Relaxed surfaces of ScSi (Cmcm)

Miller indices refer to the conventional cell with roughly a = 4.0 Å, b = 9.9 Å, c = 3.7 Å. A slab's termination, or an adsorbate's site, needn't be the most stable one. Unless it was free, the lattice is the bulk crystal's, which may come from another functional.

A (010) slab with O added as an adsorbate (OSc8Si8), relaxed in RPBE with the first 8 atoms held:
17
Lattice="3.694 4.0298 0 -3.694 4.0298 0 0 0 22.6712" pbc="T T F"
Sc -2.77 4.03 6.326
Sc 0.923 4.03 6.326
Si -0.923 2.015 6.721
Si -0.923 6.045 6.721
Si 0.923 2.015 8.393
Si 0.923 6.045 8.393
Sc -0.923 4.03 8.97
Sc 2.77 4.03 8.97
Sc 0.898 1.993 11.231
Sc 0.898 6.066 11.231
Si -0.944 4.03 11.696
Si 2.756 4.03 11.755
Si 0.777 4.03 13.33
Si -2.619 4.03 13.644
Sc -0.909 1.835 13.97
Sc -0.909 6.224 13.971
O 3.394 4.03 14.845

A (010) slab with O added as an adsorbate (OSc8Si8), relaxed in RPBE with the first 8 atoms held:
17
Lattice="3.694 4.0298 0 -3.694 4.0298 0 0 0 22.6712" pbc="T T F"
Sc -2.77 4.03 6.326
Sc 0.923 4.03 6.326
Si -0.923 2.015 6.721
Si -0.923 6.045 6.721
Si 0.923 2.015 8.393
Si 0.923 6.045 8.393
Sc -0.923 4.03 8.97
Sc 2.77 4.03 8.97
Sc 0.923 2.015 11.238
Sc 0.924 6.045 11.238
Si 2.77 4.03 11.62
Si -0.923 4.03 11.849
Si -3.036 4.03 13.384
Si 1.189 4.03 13.384
Sc -0.923 2.393 14.21
Sc -0.923 5.666 14.21
O -0.923 4.03 15.287
